Relaxed point defects in Zr3Ta3N (Fd-3m)

Each is one defect in a periodic cell, named by the atoms that it adds and removes. Nearby atoms may have rearranged, and its site needn't be the most stable one. Unless it was free, the lattice is the bulk crystal's, which may come from another functional.

One interstitial Cl atom (ClN12Ta36Zr36), relaxed in r2SCAN with the lattice free:
85
Lattice="-6.3357 0.0018 6.3356 0.0228 0.0069 12.694 -0.052 19.0254 -31.7246" pbc="T T T"
N -0.051 18.962 -25.335
Zr -1.631 17.387 -24.597
Ta -3.21 18.939 -22.206
Ta -2.671 16.343 -21.631
Ta -0.555 18.448 -21.649
Zr -1.615 13.431 -20.577
Zr -5.632 17.362 -20.608
Ta -0.561 16.367 -19.522
Ta -2.655 18.472 -19.547
Ta -3.196 15.83 -18.997
Ta -5.839 15.304 -18.465
Zr -0.777 14.249 -17.405
Zr -4.777 18.187 -17.422
Zr -1.597 17.368 -16.573
Ta -3.731 15.302 -16.36
Ta -3.196 12.681 -15.824
Ta -6.368 15.818 -15.821
N -3.202 18.96 -15.817
Ta -0.557 12.161 -15.28
Zr -1.613 15.066 -14.23
Zr -3.945 17.394 -14.241
Zr -4.781 14.253 -13.406
Ta -0.549 10.074 -13.175
Ta -2.659 12.161 -13.18
N -6.363 12.683 -12.653
N -3.191 15.823 -12.652
Ta -6.355 18.998 -12.67
Ta -3.193 9.547 -12.645
Ta -0.019 12.69 -12.644
Zr -4.775 11.93 -11.064
Zr -2.434 14.253 -11.059
Zr -4.767 16.568 -11.073
Zr -0.771 8.003 -11.04
Zr -1.6 11.119 -10.22
Ta -3.712 9.007 -10.006
Ta -6.353 9.551 -9.482
N -0.014 9.556 -9.469
N -3.185 12.684 -9.474
N -6.356 15.818 -9.484
Ta -0.552 5.857 -8.942
Zr -4.77 14.251 -8.728
Zr -1.598 8.799 -7.874
Zr -3.934 11.117 -7.89
Zr -4.763 7.975 -7.059
Ta -2.644 5.82 -6.819
Ta -0.01 6.377 -6.279
N -3.181 9.544 -6.298
Ta -3.714 13.212 -5.769
Zr -1.587 11.117 -5.545
Zr -2.437 7.976 -4.716
Zr -4.76 10.302 -4.726
Zr -1.622 4.828 -3.928
Ta -5.81 13.21 -3.671
N -3.211 6.442 -3.165
N -2.719 3.655 -2.622
Ta -2.637 10.078 -2.591
Zr -4.775 8.014 -2.395
Zr -1.413 2.278 -1.697
Zr -4.059 4.971 -1.691
Zr -1.583 7.211 -1.533
Zr -5.595 11.122 -1.543
Cl -3.198 3.145 0.077
Ta -3.687 6.915 0.607
Ta -5.802 9.003 0.578
Zr -1.47 4.922 0.889
Zr -2.345 1.403 1.756
Zr -4.906 4.015 1.766
Ta -5.792 6.926 2.709
N -6.293 3.113 3.19
Ta -0.05 3.172 3.214
Ta -3.159 6.396 3.254
Ta -2.638 3.725 3.737
Zr -4.718 1.536 3.953
Zr -1.598 0.681 4.8
Zr -5.528 4.793 4.817
Ta -0.521 3.724 5.859
Ta -3.164 3.159 6.338
N -6.329 6.411 6.375
Ta -3.706 0.498 6.885
Ta -5.825 2.644 6.911
Zr -0.736 1.506 7.915
Zr -4.781 5.692 7.923
Ta -5.821 0.478 9.008
Ta -3.789 2.539 8.951
Zr -4.897 1.397 11.882
